Relaxed crystal structures

HgSe (P3221), relaxed in r2SCAN+D4:
{"group": "P3_221", "cell": {"a": 4.341, "c": 9.832}, "sites": [["Hg", "3a", 0.2932, 0, "2/3"], ["Se", "3b", 0.4945, 0, "1/6"]]}

TeSe (P3221), relaxed in r2SCAN+D4:
{"group": "P3_221", "cell": {"a": 4.433, "c": 10.919}, "sites": [["Se", "3a", 0.217, 0, "2/3"], ["Te", "3b", 0.2674, 0, "1/6"]]}

LiAs (P3221), relaxed in r2SCAN+D4:
{"group": "P3_221", "cell": {"a": 4.666, "c": 5.68}, "sites": [["As", "3a", 0.214, 0, "2/3"], ["Li", "3b", 0.393, 0, "1/6"]]}

LiP (P3221), relaxed in r2SCAN+D4:
{"group": "P3_221", "cell": {"a": 4.656, "c": 5.116}, "sites": [["P", "3a", 0.1872, 0, "2/3"], ["Li", "3b", 0.4061, 0, "1/6"]]}

GaAs (P6222), relaxed in r2SCAN+D4:
{"group": "P6_222", "cell": {"a": 4.005, "c": 8.817}, "sites": [["Ga", "3c", 0.5, 0, 0], ["As", "3d", 0.5, 0, 0.5]]}

Te (P3121), relaxed in r2SCAN+D4:
{"group": "P3_121", "cell": {"a": 4.492, "c": 5.51}, "sites": [["Te", "3a", 0.3472, 0, "1/3"]]}

TeS (P3221), relaxed in r2SCAN+D4:
{"group": "P3_221", "cell": {"a": 4.443, "c": 10.276}, "sites": [["S", "3a", 0.182, 0, "2/3"], ["Te", "3b", 0.27, 0, "1/6"]]}
